Relaxed structures from a DFT study of a regular Si-O bond near the interface of SiO2 on the polar faces of GaN

They can include metastable forms and reference structures, such as a clean host or a free molecule. Learned potentials proposed many of the starting structures, and made any amorphous part.

A reaction's end (FGa79H7N75O73Si33), relaxed in r2SCAN:
268
Lattice="11.4786 0 0 -0.4415 11.4701 0 0.483 -0.349 25.1699" pbc="T T T"
N 2.311 8.864 0.43
N 8.468 7.218 0.512
N 4.609 11.133 0.6
N 9.394 4.197 0.696
N 6.262 4.898 0.738
N 3.236 5.75 0.713
N 0.127 6.494 0.718
N 5.422 8.033 0.683
N 1.902 0.478 0.847
N 1.024 3.485 0.846
N 10.722 9.581 0.824
N 7.735 10.374 0.844
N 10.329 1.202 0.902
N 7.213 1.941 0.891
N 4.129 2.74 0.961
Ga 4.084 9.367 1.212
Ga 3.734 0.901 1.346
Ga 8.028 5.447 1.267
Ga 1.892 7.079 1.26
Ga 10.266 7.753 1.254
Ga 7.211 8.568 1.326
Ga 1.041 10.106 1.318
Ga 6.772 0.131 1.387
Ga 8.993 2.446 1.435
Ga 2.779 4.012 1.432
Ga 11.135 4.753 1.363
Ga 5.013 6.221 1.365
Ga 0.577 1.72 1.499
Ga 5.899 3.204 1.521
Ga 9.469 10.905 1.496
N 1.919 7.065 3.239
N 10.27 7.795 3.244
N 4.113 9.335 3.213
N 6.778 0.138 3.347
N 3.701 0.906 3.325
N 11.166 4.739 3.32
N 8.083 5.51 3.256
N 5.012 6.273 3.305
N 7.213 8.554 3.279
N 1.04 10.087 3.279
N 0.603 1.694 3.417
N 8.977 2.452 3.386
N 5.898 3.206 3.433
N 2.79 3.994 3.364
N 9.44 10.863 3.418
Ga 3.24 5.792 3.935
Ga 0.142 6.541 3.896
Ga 8.529 7.274 3.937
Ga 5.437 8.067 3.916
Ga 2.371 8.833 3.924
Ga 1.934 0.394 3.96
Ga 10.311 1.186 4.028
Ga 7.221 1.917 4.014
Ga 4.113 2.695 3.99
Ga 1.022 3.49 3.994
Ga 9.395 4.251 3.967
Ga 6.341 5.013 3.979
Ga 10.762 9.558 3.952
Ga 7.661 10.331 3.977
Ga 4.568 11.095 3.954
N 1.925 0.397 5.912
N 4.122 2.706 5.936
N 1.03 3.477 5.925
N 9.397 4.247 5.92
N 6.34 5.016 5.927
N 3.264 5.788 5.878
N 0.157 6.543 5.865
N 8.536 7.284 5.902
N 5.46 8.065 5.888
N 2.382 8.844 5.885
N 10.774 9.575 5.909
N 7.673 10.335 5.936
N 4.58 11.102 5.917
N 10.319 1.174 5.973
N 7.22 1.929 5.953
Ga 3.685 0.909 6.539
Ga 2.798 4.013 6.521
Ga 11.175 4.754 6.515
Ga 1.936 7.054 6.497
Ga 10.301 7.804 6.535
Ga 6.789 0.143 6.566
Ga 0.624 1.684 6.569
Ga 8.984 2.455 6.569
Ga 5.901 3.228 6.555
Ga 8.089 5.516 6.602
Ga 5.02 6.287 6.563
Ga 7.221 8.555 6.569
Ga 4.146 9.322 6.564
Ga 1.05 10.095 6.569
Ga 9.449 10.841 6.569
N 2.794 4.035 8.447
N 11.169 4.747 8.447
N 1.963 7.06 8.427
N 6.805 0.15 8.52
N 3.686 0.917 8.483
N 0.648 1.686 8.523
N 8.988 2.44 8.51
N 5.906 3.234 8.504
N 5.04 6.285 8.526
N 10.295 7.809 8.491
N 7.237 8.558 8.538
N 4.169 9.322 8.538
N 1.057 10.103 8.544
N 9.472 10.834 8.533
N 8.081 5.509 8.574
Ga 4.101 2.742 9.039
Ga 0.194 6.537 9.006
Ga 10.344 1.182 9.109
Ga 1.042 3.512 9.106
Ga 9.428 4.219 9.149
Ga 2.378 8.808 9.138
Ga 4.582 11.145 9.105
Ga 1.957 0.412 9.22
Ga 7.216 1.95 9.153
Ga 6.305 4.993 9.245
Ga 3.263 5.791 9.153
Ga 8.553 7.288 9.211
Ga 5.498 8.034 9.209
Ga 10.792 9.548 9.195
Ga 7.694 10.343 9.16
N 4.05 2.776 10.922
N 0.253 6.552 10.877
N 10.372 1.166 11.036
N 1.013 3.551 11.037
N 7.191 1.952 11.11
N 9.422 4.181 11.096
N 3.285 5.808 11.072
N 2.421 8.819 11.093
N 7.744 10.359 11.114
N 4.578 11.169 11.069
N 1.995 0.419 11.242
N 8.55 7.269 11.201
N 5.522 8.059 11.238
N 10.824 9.497 11.238
N 6.257 4.967 11.265
Ga 4.179 9.368 11.477
Ga 11.18 4.846 11.605
Ga 9.529 10.861 11.59
Ga 6.818 0.16 11.724
Ga 3.793 1.06 11.71
Ga 0.631 1.764 11.701
Ga 9.003 2.392 11.727
Ga 5.769 3.123 11.719
Ga 2.778 4.042 11.729
Ga 10.387 7.604 11.687
Ga 8.069 5.433 11.775
Ga 1.94 7.016 11.775
Ga 7.295 8.609 11.911
Ga 1.137 10.062 11.882
Ga 4.942 6.282 11.975
O 10.676 5.984 13.093
O 4.881 2.015 13.188
H 2.759 3.955 13.256
H 1.726 6.9 13.279
O 8.838 1.8 13.447
O 6.057 11.137 13.411
O 0.379 1.996 13.462
F 10.039 11.244 13.529
O 8.211 5.232 13.562
O 1.323 9.685 13.644
O 7.423 8.905 13.717
O 4.718 6.381 13.801
H 1.122 2.305 13.987
Si 9.628 5.511 14.261
Si 9.554 0.829 14.476
Si 6.894 10.251 14.462
Si 4.904 2.372 14.797
O 6 3.586 14.894
Si 2.239 9.45 14.938
O 10.114 4.174 15.01
O 3.047 8.044 14.968
O 3.356 10.642 14.952
O 8.14 11.149 15.048
Si 3.833 6.634 15.135
O 3.437 2.852 15.298
O 2.73 5.42 15.321
O 9.596 6.761 15.295
O 10.37 1.574 15.641
O 5.361 1.12 15.707
O 5.842 10.054 15.689
O 0.927 3.368 15.8
Si 10.814 3.114 16
Si 2.439 3.956 15.957
O 7.309 5.792 16.021
Si 4.567 11.02 15.968
Si 6.72 4.268 16.181
O 1.375 9.549 16.286
Si 8.466 6.884 16.436
O 4.688 6.721 16.555
O 8.106 8.459 16.65
O 7.845 3.247 16.723
O 10.365 9.885 16.882
O 5.571 4.398 17.321
O 10.279 3.316 17.537
O 2.647 4.052 17.531
Si 0.367 9.593 17.517
Si 8.888 9.608 17.503
O 4.083 10.802 17.491
O 7.932 10.893 17.723
Si 5.201 5.887 17.873
O 9.05 6.413 17.871
Si 8.74 3.154 18.085
O 0.416 8.168 18.309
O 0.812 10.794 18.532
O 6.537 6.4 18.689
O 8.483 1.762 18.849
Si 2.682 4.83 18.93
Si 4.748 -0.173 19.017
Si 7.882 0.272 19.025
O 4.013 5.763 18.96
O 9.257 9.148 19.021
O 8.264 4.319 19.118
O 1.387 5.783 19.125
Si 8.067 5.932 19.072
O 6.29 0.274 19.163
O 3.869 1.17 19.26
Si 0.921 7.271 19.565
O 2.755 3.636 19.999
O 3.902 10.059 20.002
Si 1.088 -0.177 20.076
O 2.216 7.991 20.211
Si 3.03 2.081 20.315
O 1.568 1.346 20.356
Si 9.325 10.07 20.363
O 8.023 11.023 20.366
O 8.544 6.587 20.463
O 10.572 11.093 20.459
O 11.181 7.091 20.637
Si 2.775 9.334 20.925
O 1.533 10.364 21.053
Si 9.724 7.333 21.29
O 9.431 8.919 21.477
O 3.928 2.179 21.656
O 5.344 0.04 22.323
O 3.21 8.903 22.435
Si 4.828 1.482 22.788
O 9.646 6.739 22.82
O 5.722 8.97 23.396
O 6.052 2.246 23.54
O 4.927 4.478 23.498
O 11.072 4.594 23.532
O 1.104 7.66 23.521
O 9.792 2.23 23.614
O 8.373 4.412 23.628
O 2.335 5.057 23.557
O 1.133 1.194 23.726
O 6.976 6.567 23.653
O 7.801 -0.243 23.794
O 4.283 6.92 23.798
O 8.32 8.639 23.838
Si 2.287 8.703 23.774
Ga 5.611 10.713 23.769
O 9.924 10.653 23.816
Ga 0.766 5.904 23.926
Si 8.53 7.053 23.945
O 1.666 10.212 23.868
O 3.71 1.05 23.951
Si 9.803 3.77 24.041
Ga 6.612 4.008 23.956
Ga 10.869 0.895 24.099
Si 3.786 5.392 24.086
Si 5.741 7.571 24.082
Si 8.458 10.176 24.242
Si 2.326 0.289 24.258
H 7.672 1.558 25.035
H 1.515 3.083 24.992
H 11.149 9.35 24.977
H 4.691 2.413 25.116

A reaction's end (FGa79H7N75O73Si33), relaxed in HSE06:
268
Lattice="11.4786 0 0 -0.4415 11.4701 0 0.483 -0.349 25.1699" pbc="T T T"
N 2.296 8.855 0.438
N 8.451 7.215 0.508
N 4.582 11.12 0.61
N 9.37 4.191 0.701
N 6.239 4.886 0.747
N 3.215 5.738 0.715
N 0.11 6.487 0.718
N 5.404 8.016 0.69
N 1.879 0.466 0.848
N 10.699 9.571 0.825
N 7.707 10.357 0.847
N 10.3 1.197 0.91
N 7.184 1.93 0.903
N 0.999 3.474 0.851
N 4.099 2.726 0.969
Ga 4.064 9.352 1.219
Ga 8.003 5.442 1.265
Ga 1.872 7.067 1.265
Ga 10.245 7.742 1.254
Ga 7.188 8.552 1.328
Ga 1.018 10.094 1.315
Ga 6.746 0.119 1.391
Ga 3.707 0.888 1.357
Ga 8.963 2.44 1.439
Ga 2.752 4 1.435
Ga 11.112 4.745 1.362
Ga 4.988 6.207 1.372
Ga 0.551 1.708 1.499
Ga 5.867 3.191 1.527
Ga 9.442 10.895 1.491
N 1.883 7.045 3.245
N 10.234 7.775 3.239
N 4.076 9.318 3.216
N 6.735 0.121 3.347
N 3.662 0.89 3.332
N 11.129 4.724 3.317
N 8.042 5.497 3.253
N 4.971 6.256 3.312
N 7.174 8.537 3.278
N 1.005 10.069 3.276
N 0.566 1.678 3.417
N 8.932 2.44 3.388
N 5.851 3.192 3.438
N 2.75 3.978 3.366
N 9.399 10.846 3.411
Ga 3.2 5.769 3.946
Ga 0.103 6.522 3.899
Ga 8.489 7.261 3.934
Ga 5.397 8.05 3.92
Ga 2.333 8.814 3.923
Ga 10.723 9.539 3.938
Ga 1.894 0.376 3.96
Ga 10.269 1.17 4.018
Ga 7.171 1.901 4.011
Ga 4.066 2.68 4
Ga 0.983 3.475 3.993
Ga 9.358 4.242 3.96
Ga 6.299 4.997 3.98
Ga 7.618 10.315 3.97
Ga 4.526 11.078 3.958
N 1.874 0.373 5.911
N 7.15 1.91 5.946
N 4.057 2.686 5.948
N 0.979 3.458 5.921
N 9.351 4.239 5.909
N 6.285 4.994 5.926
N 3.211 5.753 5.891
N 0.105 6.515 5.87
N 8.483 7.269 5.895
N 5.406 8.044 5.891
N 2.333 8.817 5.881
N 10.721 9.547 5.888
N 7.612 10.317 5.923
N 4.524 11.082 5.919
N 10.262 1.155 5.96
Ga 3.63 0.886 6.55
Ga 0.57 1.667 6.55
Ga 8.918 2.446 6.531
Ga 11.128 4.723 6.525
Ga 1.886 7.028 6.492
Ga 10.248 7.781 6.53
Ga 9.393 10.811 6.538
Ga 6.731 0.121 6.566
Ga 5.833 3.209 6.56
Ga 2.732 3.984 6.556
Ga 8.033 5.501 6.587
Ga 4.966 6.265 6.566
Ga 7.168 8.54 6.566
Ga 4.092 9.305 6.567
Ga 0.991 10.066 6.55
N 1.905 7.026 8.416
N 6.733 0.124 8.523
N 3.614 0.888 8.498
N 0.576 1.657 8.497
N 8.898 2.443 8.456
N 5.812 3.215 8.51
N 2.7 3.992 8.498
N 11.12 4.698 8.468
N 8.01 5.495 8.549
N 4.972 6.263 8.527
N 10.237 7.778 8.484
N 7.176 8.544 8.53
N 4.105 9.306 8.543
N 0.984 10.06 8.513
N 9.408 10.796 8.488
Ga 10.244 1.161 9.003
Ga 0.138 6.503 8.99
Ga 7.143 1.935 9.122
Ga 4.02 2.706 9.082
Ga 9.35 4.208 9.123
Ga 2.307 8.777 9.116
Ga 4.513 11.125 9.129
Ga 1.863 0.364 9.179
Ga 0.955 3.44 9.178
Ga 6.244 4.973 9.237
Ga 3.197 5.761 9.16
Ga 8.486 7.268 9.194
Ga 5.439 8.016 9.199
Ga 10.722 9.525 9.19
Ga 7.646 10.33 9.161
N 10.21 1.173 10.879
N 0.202 6.501 10.856
N 3.951 2.726 10.98
N 7.111 1.945 11.06
N 9.335 4.196 11.062
N 3.217 5.762 11.079
N 2.345 8.777 11.057
N 7.706 10.365 11.107
N 4.479 11.151 11.128
N 1.855 0.345 11.168
N 0.882 3.407 11.202
N 6.2 4.948 11.248
N 8.482 7.257 11.176
N 5.461 8.051 11.22
N 10.759 9.463 11.236
Ga 4.091 9.329 11.456
Ga 8.904 2.4 11.646
Ga 11.086 4.822 11.592
Ga 6.756 0.162 11.694
Ga 3.612 1.012 11.718
Ga 0.423 1.541 11.686
Ga 5.709 3.109 11.718
Ga 10.325 7.577 11.65
Ga 9.512 10.896 11.654
Ga 2.693 4.002 11.776
Ga 8.002 5.436 11.778
Ga 1.877 6.986 11.76
Ga 4.898 6.263 11.945
Ga 7.248 8.619 11.88
Ga 1.07 10.008 11.883
O 10.624 6.029 13.048
O 10.95 0.316 13.156
O 5.045 2.157 13.236
H 2.703 4.09 13.304
H 1.681 6.937 13.28
O 6.655 -0.137 13.443
O 8.967 2.016 13.42
F 2.397 1.455 13.556
O 8.191 5.3 13.573
O 1.563 9.764 13.614
O 7.406 8.967 13.67
O 4.807 6.403 13.777
Si 9.842 0.941 14.23
Si 9.612 5.582 14.248
H 2.758 2.048 14.28
Si 7.088 10.385 14.391
O 8.51 11.147 14.74
Si 5.056 2.466 14.818
Si 2.414 9.501 14.938
O 6.05 3.725 14.995
O 10.171 4.273 14.996
O 3.181 8.076 14.959
O 3.576 10.642 15.001
Si 3.969 6.679 15.126
O 3.477 2.865 15.233
O 2.866 5.476 15.319
O 9.637 6.837 15.276
O 10.619 1.693 15.437
O 1.011 3.506 15.722
O 6.137 10.276 15.714
O 5.438 1.229 15.764
Si 10.911 3.205 15.943
Si 2.517 4.035 15.931
Si 4.771 11.098 15.994
O 7.413 5.856 16.091
Si 6.824 4.343 16.266
O 1.517 9.584 16.268
O 4.826 6.755 16.545
Si 8.563 6.966 16.461
O 7.944 3.294 16.746
O 8.217 8.538 16.675
O 10.509 9.896 16.874
O 5.699 4.455 17.425
O 10.386 3.324 17.488
O 2.746 4.099 17.502
Si 0.509 9.605 17.499
Si 9.036 9.67 17.51
O 4.291 10.825 17.511
O 8.128 10.993 17.715
Si 5.314 5.962 17.898
O 9.163 6.497 17.887
Si 8.863 3.204 18.086
O 0.548 8.181 18.294
O 0.941 10.806 18.515
O 6.644 6.477 18.719
O 8.602 1.832 18.878
Si 2.793 4.873 18.911
O 4.091 5.848 18.942
Si 4.914 -0.173 19.047
Si 8.04 0.327 19.035
O 9.391 9.206 19.025
O 8.407 4.389 19.103
O 1.489 5.803 19.145
Si 8.178 5.998 19.078
O 6.453 0.281 19.198
O 4.026 1.164 19.29
Si 1.018 7.296 19.571
O 2.923 3.661 19.948
Si 1.225 -0.135 20.044
O 4.049 10.046 20.012
O 2.295 8.037 20.222
O 1.677 1.402 20.272
Si 3.152 2.105 20.287
Si 9.47 10.111 20.371
O 8.185 11.082 20.372
O 8.638 6.641 20.473
O 10.725 11.118 20.463
O 11.268 7.116 20.637
Si 2.887 9.366 20.933
O 1.698 10.454 21.033
Si 9.818 7.37 21.307
O 9.556 8.959 21.483
O 3.972 2.205 21.669
O 5.344 0.047 22.352
O 3.244 8.919 22.458
Si 4.828 1.485 22.814
O 9.679 6.767 22.83
O 5.726 8.961 23.419
O 4.93 4.494 23.497
O 11.06 4.596 23.547
O 1.133 7.644 23.514
O 9.782 2.238 23.616
O 6.035 2.25 23.582
O 8.365 4.422 23.636
O 2.334 5.046 23.559
O 1.112 1.176 23.738
O 6.978 6.571 23.653
O 7.781 -0.247 23.817
O 4.275 6.918 23.81
O 8.318 8.641 23.82
Si 2.299 8.696 23.779
Ga 5.596 10.7 23.79
O 9.899 10.657 23.84
O 3.686 1.049 23.948
Ga 0.769 5.896 23.93
Si 8.532 7.057 23.937
O 1.664 10.2 23.869
Si 9.79 3.774 24.049
Ga 6.604 4.012 23.968
Ga 10.846 0.896 24.107
Si 3.78 5.388 24.09
Si 5.737 7.56 24.092
Si 2.31 0.278 24.261
Si 8.436 10.169 24.251
H 7.636 1.546 25.049
H 1.491 3.069 24.999
H 11.126 9.343 24.98
H 4.663 2.394 25.126

A reaction's end (FGa79H7N75O73Si33), relaxed in HSE06:
268
Lattice="11.4786 0 0 -0.4415 11.4701 0 0.483 -0.349 25.1699" pbc="T T T"
N 2.316 8.867 0.442
N 8.471 7.223 0.516
N 4.612 11.136 0.612
N 9.398 4.201 0.704
N 6.264 4.899 0.745
N 3.24 5.751 0.719
N 0.133 6.496 0.728
N 5.425 8.035 0.694
N 10.725 9.583 0.832
N 1.906 0.477 0.857
N 10.33 1.206 0.911
N 7.216 1.943 0.902
N 1.028 3.486 0.855
N 7.737 10.374 0.857
N 4.131 2.739 0.968
Ga 4.088 9.37 1.22
Ga 8.03 5.45 1.267
Ga 1.897 7.081 1.265
Ga 10.27 7.755 1.259
Ga 7.214 8.568 1.331
Ga 1.044 10.106 1.323
Ga 6.775 0.134 1.395
Ga 3.737 0.902 1.355
Ga 8.995 2.45 1.441
Ga 2.783 4.013 1.435
Ga 11.139 4.755 1.369
Ga 5.017 6.222 1.369
Ga 0.58 1.722 1.502
Ga 5.9 3.205 1.526
Ga 9.472 10.908 1.5
N 1.922 7.067 3.244
N 10.272 7.796 3.247
N 4.115 9.336 3.219
N 3.703 0.907 3.331
N 11.168 4.741 3.325
N 8.085 5.512 3.256
N 5.014 6.275 3.308
N 7.215 8.555 3.283
N 1.043 10.087 3.283
N 6.779 0.139 3.353
N 0.605 1.696 3.42
N 8.978 2.455 3.39
N 5.899 3.209 3.437
N 2.792 3.997 3.367
N 9.442 10.864 3.421
Ga 3.242 5.793 3.936
Ga 0.144 6.543 3.896
Ga 8.531 7.276 3.937
Ga 5.439 8.068 3.918
Ga 2.373 8.834 3.926
Ga 1.935 0.396 3.961
Ga 10.312 1.188 4.028
Ga 7.222 1.92 4.015
Ga 4.114 2.697 3.991
Ga 1.024 3.491 3.994
Ga 9.397 4.254 3.968
Ga 6.343 5.016 3.978
Ga 10.764 9.56 3.952
Ga 7.664 10.333 3.977
Ga 4.57 11.097 3.957
N 1.926 0.398 5.911
N 4.123 2.708 5.935
N 1.031 3.479 5.923
N 9.398 4.25 5.918
N 6.341 5.018 5.925
N 3.264 5.79 5.877
N 0.158 6.545 5.864
N 8.537 7.285 5.901
N 5.461 8.066 5.888
N 2.383 8.845 5.886
N 10.774 9.576 5.907
N 7.674 10.336 5.935
N 4.58 11.103 5.918
N 10.319 1.176 5.972
N 7.221 1.931 5.951
Ga 3.685 0.911 6.535
Ga 2.798 4.015 6.518
Ga 11.176 4.756 6.511
Ga 1.936 7.055 6.494
Ga 10.301 7.805 6.532
Ga 6.79 0.145 6.56
Ga 0.625 1.686 6.564
Ga 8.985 2.457 6.564
Ga 5.902 3.23 6.551
Ga 8.089 5.518 6.598
Ga 5.021 6.288 6.558
Ga 7.222 8.556 6.564
Ga 4.146 9.324 6.562
Ga 1.05 10.097 6.565
Ga 9.449 10.843 6.564
N 2.792 4.036 8.443
N 11.168 4.748 8.442
N 1.961 7.061 8.422
N 6.805 0.153 8.513
N 3.685 0.919 8.477
N 0.648 1.687 8.517
N 8.988 2.443 8.504
N 5.906 3.237 8.498
N 5.04 6.286 8.519
N 10.295 7.811 8.486
N 7.237 8.559 8.531
N 4.168 9.323 8.536
N 1.056 10.105 8.537
N 9.472 10.836 8.527
N 8.079 5.511 8.568
Ga 4.101 2.744 9.029
Ga 0.192 6.537 8.998
Ga 10.344 1.184 9.098
Ga 7.215 1.952 9.142
Ga 1.04 3.513 9.1
Ga 9.426 4.223 9.14
Ga 3.263 5.793 9.144
Ga 2.374 8.81 9.128
Ga 7.692 10.345 9.148
Ga 4.582 11.148 9.095
Ga 1.956 0.413 9.211
Ga 6.305 4.995 9.239
Ga 8.551 7.29 9.203
Ga 5.499 8.033 9.2
Ga 10.793 9.55 9.186
N 4.05 2.777 10.911
N 0.248 6.554 10.869
N 10.372 1.167 11.023
N 1.006 3.553 11.03
N 7.189 1.954 11.097
N 9.419 4.184 11.086
N 3.284 5.81 11.061
N 2.418 8.822 11.08
N 7.743 10.363 11.1
N 4.575 11.17 11.057
N 1.996 0.42 11.231
N 8.546 7.274 11.192
N 5.519 8.061 11.226
N 10.823 9.499 11.228
N 6.257 4.969 11.257
Ga 4.176 9.368 11.448
Ga 11.174 4.851 11.594
Ga 9.527 10.864 11.571
Ga 6.816 0.163 11.706
Ga 3.792 1.062 11.692
Ga 0.63 1.764 11.69
Ga 9.001 2.393 11.709
Ga 5.766 3.125 11.706
Ga 2.775 4.044 11.713
Ga 10.383 7.609 11.671
Ga 8.07 5.437 11.767
Ga 1.937 7.019 11.759
Ga 7.291 8.617 11.898
Ga 1.136 10.063 11.874
Ga 4.94 6.283 11.965
O 10.666 5.989 13.082
O 4.871 2.033 13.18
H 2.757 3.955 13.244
H 1.72 6.902 13.267
O 8.849 1.808 13.429
O 6.058 11.159 13.396
O 0.385 1.977 13.45
F 10.023 11.243 13.518
O 8.214 5.237 13.553
O 1.337 9.684 13.635
O 7.412 8.93 13.699
O 4.704 6.383 13.79
H 1.12 2.28 13.984
Si 9.626 5.514 14.254
Si 6.889 10.273 14.445
Si 9.553 0.837 14.461
Si 4.893 2.375 14.791
O 5.995 3.577 14.905
Si 2.232 9.438 14.938
O 10.118 4.182 15.005
O 3.039 8.035 14.968
O 3.346 10.627 14.972
O 8.133 11.168 15.035
Si 3.827 6.628 15.127
O 3.429 2.861 15.294
O 2.724 5.418 15.314
O 9.586 6.756 15.296
O 10.366 1.581 15.626
O 5.334 1.118 15.696
O 5.842 10.069 15.673
O 0.921 3.367 15.793
Si 10.81 3.116 15.993
Si 2.429 3.958 15.951
O 7.306 5.781 16.024
Si 4.562 11.019 15.969
Si 6.714 4.26 16.189
O 1.359 9.525 16.278
Si 8.461 6.871 16.439
O 4.685 6.707 16.545
O 7.839 3.244 16.732
O 8.105 8.443 16.663
O 10.363 9.862 16.887
O 5.567 4.393 17.326
O 10.273 3.31 17.529
O 2.627 4.063 17.525
Si 0.364 9.572 17.516
Si 8.889 9.593 17.511
O 4.103 10.8 17.498
O 7.94 10.881 17.729
Si 5.198 5.883 17.867
O 9.042 6.395 17.871
Si 8.74 3.148 18.086
O 0.424 8.153 18.314
O 0.808 10.778 18.524
O 6.533 6.387 18.689
O 8.485 1.755 18.844
Si 2.682 4.825 18.929
Si 4.766 -0.19 19.025
Si 7.894 0.264 19.027
O 4.008 5.762 18.95
O 9.262 9.142 19.026
O 8.266 4.308 19.123
Si 8.062 5.919 19.073
O 6.305 0.254 19.176
O 1.39 5.773 19.15
O 3.889 1.15 19.275
Si 0.92 7.262 19.575
O 2.776 3.622 19.984
O 3.917 10.038 20.003
Si 1.098 -0.185 20.064
O 2.21 7.986 20.221
O 1.574 1.339 20.332
Si 3.038 2.069 20.31
Si 9.336 10.064 20.363
O 8.044 11.027 20.366
O 8.541 6.58 20.458
O 10.589 11.076 20.462
O 11.174 7.087 20.64
Si 2.781 9.325 20.925
O 1.554 10.37 21.04
Si 9.716 7.328 21.287
O 9.427 8.912 21.474
O 3.916 2.17 21.662
O 5.352 0.052 22.342
O 3.208 8.9 22.437
Si 4.821 1.487 22.796
O 9.629 6.743 22.817
O 5.718 8.976 23.417
O 6.031 2.266 23.549
O 4.942 4.514 23.494
O 11.069 4.611 23.545
O 1.118 7.659 23.541
O 9.807 2.243 23.622
O 8.375 4.414 23.643
O 2.346 5.06 23.568
O 1.135 1.186 23.747
O 6.975 6.578 23.666
O 7.801 -0.239 23.821
O 4.278 6.937 23.818
O 8.316 8.647 23.849
Si 2.299 8.7 23.785
Ga 5.614 10.719 23.782
O 9.919 10.658 23.839
Ga 0.779 5.904 23.938
O 1.683 10.21 23.879
O 3.71 1.05 23.96
Ga 6.613 4.017 23.96
Si 8.527 7.062 23.951
Ga 10.869 0.899 24.108
Si 9.807 3.78 24.051
Si 3.794 5.404 24.094
Si 5.742 7.578 24.096
Si 2.331 0.286 24.272
Si 8.456 10.178 24.26
H 7.676 1.556 25.049
H 1.518 3.082 25.004
H 11.152 9.354 24.988
H 4.695 2.405 25.124
